Relaxed structures: P-421m BaS3(101) on Fd-3m Si(111)

1 cell of BaS3(101) on 4 of Si(111), with [010] along [1-21]; the film is strained by −3.2% and −4.4% in the plane and +3.2% along its normal. The learned potential PET-MAD placed the film on the substrate, for up to three pairs of terminations. DFT then relaxed up to 6 Å on each side of the interface, with the rest of the substrate held and the rest of the film rigid, and the same atoms of each slab alone.

The interface (12 Ba, 4 H, 36 S and 64 Si atoms), relaxed in r2SCAN+rVV10:
116
Lattice="0 6.6516 0 -7.6806 0 0 0 0 61.44" pbc="T T F"
H -7.669 0.006 6.721
H -3.829 0.006 6.721
H -5.749 3.332 6.721
H -1.909 3.332 6.721
Si -7.672 0.004 8.215
Si -3.832 0.004 8.215
Si -5.752 3.33 8.215
Si -1.912 3.33 8.215
Si -5.753 1.111 8.971
Si -1.913 1.111 8.971
Si -7.673 4.437 8.971
Si -3.833 4.437 8.971
Si -5.751 1.112 11.32
Si -1.911 1.112 11.32
Si -7.671 4.438 11.32
Si -3.831 4.438 11.32
Si -7.671 2.22 12.099
Si -3.831 2.22 12.099
Si -5.751 5.546 12.099
Si -1.911 5.546 12.099
Si -3.84 2.217 14.446
Si 0 2.217 14.446
Si -5.76 5.543 14.446
Si -1.92 5.543 14.446
Si -3.84 0 15.23
Si 0 0 15.23
Si -5.76 3.326 15.23
Si -1.92 3.326 15.23
Si -3.84 0 17.582
Si 0 0 17.582
Si -5.76 3.326 17.582
Si -1.92 3.326 17.582
Si -5.76 1.109 18.366
Si -1.92 1.109 18.366
Si -3.84 4.434 18.366
Si 0 4.434 18.366
Si -5.76 1.109 20.717
Si -1.92 1.109 20.717
Si -3.84 4.434 20.717
Si 0 4.434 20.717
Si -3.84 2.217 21.501
Si 0 2.217 21.501
Si -5.76 5.543 21.501
Si -1.92 5.543 21.501
Si -3.84 2.217 23.853
Si 0 2.217 23.853
Si -5.76 5.543 23.853
Si -1.92 5.543 23.853
Si -3.84 0 24.637
Si 0 0 24.637
Si -5.76 3.326 24.637
Si -1.92 3.326 24.637
Si -0.018 0.017 26.998
Si -5.736 3.317 26.989
Si -1.916 3.324 26.987
Si -3.853 6.644 26.991
Si -7.652 4.439 27.719
Si -5.764 1.098 27.792
Si -1.957 1.119 27.782
Si -3.832 4.435 27.799
Si -1.925 1.15 30.127
Si -0.054 4.354 30.071
Si -5.833 1.201 30.188
Si -3.803 4.449 30.199
Si -5.808 5.567 30.512
Si -1.865 5.598 30.893
Si -3.846 2.225 31.002
Si -0.07 2.218 31.039
S -1.484 5.592 32.93
S -4.34 1.981 33.136
Ba -7.411 3.223 34.089
S -3.07 2.725 34.632
S -6.755 6.506 34.779
S -5.136 5.215 34.953
Ba -2.41 6.51 35.718
S -7.159 1.091 36.398
S -0.254 4.441 37.014
Ba -5.087 3.218 37.546
S -2.251 1.991 38.334
S -4.723 6.561 38.335
S -0.637 3.232 38.65
S -3.097 5.326 38.652
Ba -0.243 6.513 39.419
S -5.151 1.127 39.951
S -5.813 4.442 40.67
Ba -3.025 3.189 41.205
S -0.173 1.998 41.975
S -2.632 6.56 42.02
S -6.224 3.222 42.281
S -1.015 5.307 42.327
Ba -5.859 6.513 43.093
S -3.087 1.127 43.625
S -3.75 4.442 44.344
Ba -0.961 3.189 44.879
S -5.79 1.998 45.649
S -0.568 6.56 45.694
S -4.16 3.222 45.955
S -6.632 5.307 46
Ba -3.795 6.513 46.767
S -1.023 1.127 47.299
S -1.686 4.442 48.018
Ba -6.578 3.189 48.552
S -3.726 1.998 49.323
S -6.207 6.559 49.362
S -2.099 3.234 49.638
S -4.58 5.326 49.671
Ba -1.758 6.512 50.454
S -6.644 1.134 50.964
S -7.233 4.425 51.617
Ba -4.415 3.16 52.252
S -4.188 0.001 53.092
S -1.602 2.034 53.066
S -0.003 3.302 53.295
S -2.591 5.378 53.432
Ba -7.323 6.521 53.886
S -4.645 1.144 54.747

The strained slab of P-421m BaS3(101) alone (12 Ba and 36 S atoms), relaxed in r2SCAN+rVV10:
48
Lattice="0 6.6516 0 -7.6806 0 0 0 0 34.56" pbc="T T F"
S -2.154 4.469 6.538
Ba -7.172 3.189 7.387
S -4.216 2.047 7.843
S -6.83 6.621 7.981
S -2.63 3.334 8.196
S -5.219 5.364 8.203
Ba -2.392 6.493 9.013
S -7.26 1.109 9.654
S -0.169 4.463 10.311
Ba -5.058 3.197 10.81
S -2.233 2.007 11.614
S -4.717 6.572 11.634
S -0.601 3.237 11.917
S -3.088 5.335 11.933
Ba -0.227 6.525 12.717
S -5.136 1.138 13.248
S -5.798 4.454 13.967
Ba -3.009 3.201 14.502
S -0.157 2.01 15.273
S -2.616 6.572 15.318
S -6.209 3.234 15.578
S -0.999 5.318 15.624
Ba -5.844 6.525 16.391
S -3.072 1.138 16.922
S -3.734 4.454 17.641
Ba -0.946 3.201 18.176
S -5.774 2.01 18.947
S -0.552 6.572 18.992
S -4.145 3.234 19.252
S -6.616 5.318 19.298
Ba -3.78 6.525 20.064
S -1.008 1.138 20.596
S -1.67 4.454 21.315
Ba -6.562 3.201 21.85
S -3.71 2.01 22.62
S -6.191 6.57 22.659
S -2.084 3.246 22.935
S -4.564 5.337 22.969
Ba -1.742 6.523 23.752
S -6.628 1.146 24.262
S -7.217 4.437 24.914
Ba -4.399 3.171 25.549
S -4.173 0.012 26.389
S -1.586 2.046 26.363
S -7.668 3.313 26.593
S -2.576 5.389 26.729
Ba -7.308 6.533 27.183
S -4.63 1.155 28.044
